Relaxed structures from a DFT study of Mo at the Σ11 (113)[1-10] symmetric tilt grain boundary in fcc Ir

They can include metastable forms and reference structures, such as a clean host or a free molecule. Learned potentials proposed many of the starting structures, and made any amorphous part.

A bicrystal and its third vector (Ir153Mo), relaxed in r2SCAN:
154
Lattice="9.5158 -4.5086 0.0005 0 9.0173 -0.0009 0.0001 -0.0026 25.7651" pbc="T T T"
Ir 7.478 -2.273 0.001
Ir 0.681 2.235 -0.001
Ir 3.399 2.235 -0.001
Ir 6.118 2.236 0
Ir 8.837 2.235 -0.001
Ir 2.04 6.742 0.002
Ir 4.759 6.743 -0.001
Ir 2.04 0.205 1.288
Ir 4.757 0.207 1.29
Ir 7.479 0.206 1.291
Ir 0.681 4.715 1.291
Ir 3.4 4.715 1.291
Ir 6.117 4.715 1.291
Ir 8.839 4.716 1.29
Ir 6.117 -1.836 2.338
Ir 8.838 -1.836 2.341
Ir 2.04 2.672 2.341
Ir 4.758 2.673 2.34
Ir 7.479 2.673 2.337
Ir 0.681 7.182 2.34
Ir 3.399 7.182 2.341
Ir 0.682 0.623 3.555
Ir 3.398 0.623 3.555
Ir 6.118 0.622 3.554
Ir 8.838 0.622 3.555
Ir 2.04 5.13 3.556
Ir 4.758 5.13 3.555
Ir 7.478 5.131 3.554
Ir 4.758 -1.437 4.694
Ir 7.477 -1.436 4.694
Ir 0.68 3.072 4.697
Ir 3.4 3.072 4.697
Ir 6.119 3.073 4.693
Ir 8.838 3.072 4.693
Ir 2.04 7.581 4.698
Ir 8.826 -3.485 5.846
Ir 4.77 1.023 5.845
Ir 2.04 1.031 5.871
Ir 7.477 1.025 5.864
Ir 0.68 5.535 5.864
Ir 3.401 5.535 5.864
Ir 6.119 5.533 5.864
Ir 3.399 -1.018 7.018
Ir 6.119 -1.024 7.023
Ir 8.838 -1.026 7.019
Ir 2.04 3.486 7.02
Ir 4.758 3.483 7.018
Ir 7.477 3.485 7.022
Ir 0.681 7.999 7.016
Ir 7.481 -3.069 8.19
Ir 0.689 1.442 8.198
Ir 3.391 1.442 8.198
Ir 6.115 1.44 8.189
Ir 8.834 1.454 8.179
Ir 2.04 5.932 8.179
Ir 4.763 5.963 8.179
Ir 2.04 -0.614 9.328
Ir 4.754 -0.617 9.329
Ir 7.477 -0.617 9.329
Ir 0.683 3.879 9.324
Ir 3.397 3.879 9.324
Ir 6.119 3.891 9.328
Ir 8.842 3.892 9.328
Ir 6.092 -2.667 10.545
Ir 8.849 -2.667 10.54
Ir 4.747 1.841 10.539
Ir 7.505 1.841 10.544
Ir 0.693 6.347 10.549
Ir 3.388 6.347 10.549
Mo 2.04 1.836 10.565
Ir 0.688 -0.189 11.584
Ir 3.393 -0.189 11.584
Ir 6.117 -0.203 11.59
Ir 8.839 -0.204 11.591
Ir 2.04 4.279 11.581
Ir 4.757 4.304 11.59
Ir 7.479 4.306 11.589
Ir 7.481 -2.235 12.887
Ir 8.825 2.245 12.895
Ir 0.692 2.281 12.875
Ir 3.388 2.281 12.874
Ir 6.115 2.273 12.886
Ir 2.04 6.811 12.896
Ir 4.771 6.753 12.895
Ir 0.676 -0.206 14.17
Ir 3.405 -0.206 14.17
Ir 6.118 -0.206 14.172
Ir 8.834 -0.212 14.174
Ir 2.04 4.306 14.172
Ir 4.762 4.297 14.173
Ir 7.478 4.303 14.171
Ir 6.12 -2.673 15.231
Ir 8.828 -2.679 15.237
Ir 2.04 1.838 15.219
Ir 4.768 1.829 15.236
Ir 7.477 1.836 15.23
Ir 0.681 6.345 15.217
Ir 3.399 6.345 15.217
Ir 2.04 -0.623 16.438
Ir 4.759 -0.627 16.44
Ir 7.477 -0.625 16.442
Ir 0.681 3.884 16.439
Ir 3.4 3.884 16.439
Ir 6.12 3.884 16.441
Ir 8.838 3.882 16.439
Ir 7.477 -3.075 17.583
Ir 0.682 1.433 17.578
Ir 3.398 1.433 17.578
Ir 6.119 1.434 17.582
Ir 8.838 1.432 17.581
Ir 2.04 5.943 17.579
Ir 4.758 5.941 17.581
Ir 3.399 -1.028 18.747
Ir 6.118 -1.029 18.749
Ir 8.838 -1.03 18.747
Ir 2.04 3.48 18.747
Ir 4.758 3.479 18.747
Ir 7.478 3.48 18.748
Ir 0.681 7.989 18.746
Ir 8.838 -3.487 19.903
Ir 2.04 1.022 19.901
Ir 4.758 1.021 19.903
Ir 7.476 1.022 19.899
Ir 0.681 5.53 19.9
Ir 3.4 5.53 19.901
Ir 6.12 5.531 19.899
Ir 4.759 -1.442 21.069
Ir 7.478 -1.441 21.07
Ir 0.681 3.067 21.069
Ir 3.399 3.067 21.069
Ir 6.118 3.067 21.069
Ir 8.837 3.066 21.068
Ir 2.04 7.576 21.067
Ir 0.68 0.617 22.209
Ir 3.4 0.617 22.209
Ir 6.118 0.618 22.207
Ir 8.838 0.616 22.209
Ir 2.04 5.127 22.209
Ir 4.759 5.125 22.209
Ir 7.478 5.127 22.207
Ir 6.118 -1.84 23.425
Ir 8.838 -1.84 23.424
Ir 2.04 2.668 23.424
Ir 4.759 2.669 23.423
Ir 7.478 2.668 23.424
Ir 0.681 7.176 23.424
Ir 3.399 7.176 23.424
Ir 2.04 0.201 24.472
Ir 4.759 0.201 24.474
Ir 7.477 0.2 24.473
Ir 0.68 4.71 24.474
Ir 3.4 4.71 24.475
Ir 6.12 4.709 24.473
Ir 8.837 4.709 24.474

A bicrystal and its third vector (Ir65Mo), relaxed in r2SCAN:
66
Lattice="4.0782 -4.5086 0.0015 4.0782 4.5086 -0.0015 -0.0001 -0.0086 25.7713" pbc="T T T"
Ir 4.759 -2.274 0.001
Ir 3.399 2.234 0
Ir 6.118 2.233 0.002
Ir 2.04 0.206 1.288
Ir 4.757 0.207 1.292
Ir 7.479 0.207 1.292
Ir 3.399 -1.834 2.341
Ir 6.118 -1.835 2.338
Ir 4.758 2.674 2.34
Ir 0.682 0.621 3.555
Ir 3.397 0.621 3.555
Ir 6.118 0.622 3.554
Ir 2.04 -1.433 4.698
Ir 4.758 -1.437 4.695
Ir 3.4 3.072 4.694
Ir 4.768 1.023 5.85
Ir 3.39 -3.485 5.851
Ir 2.04 1.034 5.867
Ir 3.395 -1.019 7.023
Ir 6.118 -1.017 7.028
Ir 4.763 3.49 7.021
Ir 4.773 -3.047 8.194
Ir 6.118 1.429 8.188
Ir 3.386 1.461 8.193
Ir 2.04 -0.611 9.329
Ir 4.761 -0.62 9.334
Ir 7.476 -0.62 9.334
Ir 4.732 1.844 10.55
Ir 3.427 -2.664 10.551
Mo 2.04 1.837 10.573
Ir 0.687 -0.195 11.585
Ir 3.393 -0.196 11.585
Ir 6.119 -0.221 11.588
Ir 4.779 -2.259 12.897
Ir 2.04 -2.216 12.901
Ir 3.38 2.25 12.895
Ir 0.68 -0.219 14.172
Ir 3.401 -0.219 14.173
Ir 6.119 -0.213 14.175
Ir 3.391 -2.688 15.238
Ir 2.04 1.831 15.236
Ir 4.768 1.821 15.236
Ir 2.04 -0.631 16.448
Ir 4.757 -0.637 16.445
Ir 7.48 -0.637 16.445
Ir 4.76 -3.089 17.587
Ir 3.398 1.42 17.585
Ir 6.118 1.423 17.585
Ir 3.4 -1.04 18.754
Ir 6.118 -1.038 18.755
Ir 4.758 3.468 18.752
Ir 3.398 -3.499 19.908
Ir 2.04 1.011 19.907
Ir 4.76 1.01 19.906
Ir 2.04 -1.453 21.075
Ir 4.758 -1.455 21.077
Ir 3.4 3.053 21.076
Ir 0.681 0.603 22.215
Ir 3.399 0.603 22.215
Ir 6.118 0.605 22.212
Ir 3.4 -1.852 23.431
Ir 6.118 -1.851 23.43
Ir 4.758 2.657 23.429
Ir 2.04 0.188 24.477
Ir 4.759 0.189 24.479
Ir 7.477 0.189 24.479

A bicrystal and its third vector (Ir21Mo), relaxed in r2SCAN:
22
Lattice="2.7188 0 0 1.3594 4.5086 -0.0021 -0.0001 -0.012 25.8101" pbc="T T T"
Ir 0.679 2.24 -0.003
Ir 2.038 0.211 1.286
Ir 2.038 2.676 2.331
Ir 0.679 0.623 3.549
Ir 3.398 3.072 4.688
Ir 2.038 1.025 5.838
Ir 2.039 3.494 7.028
Ir 0.679 1.46 8.193
Ir 3.398 3.892 9.334
Mo 2.039 1.845 10.583
Ir 2.039 4.281 11.6
Ir 3.398 2.263 12.953
Ir 2.039 4.295 14.188
Ir 2.039 1.816 15.283
Ir 3.398 3.865 16.478
Ir 0.679 1.414 17.622
Ir 2.039 3.466 18.787
Ir 2.039 1.007 19.94
Ir 3.398 3.049 21.108
Ir 0.679 0.603 22.249
Ir 2.039 2.655 23.464
Ir 2.039 0.186 24.511
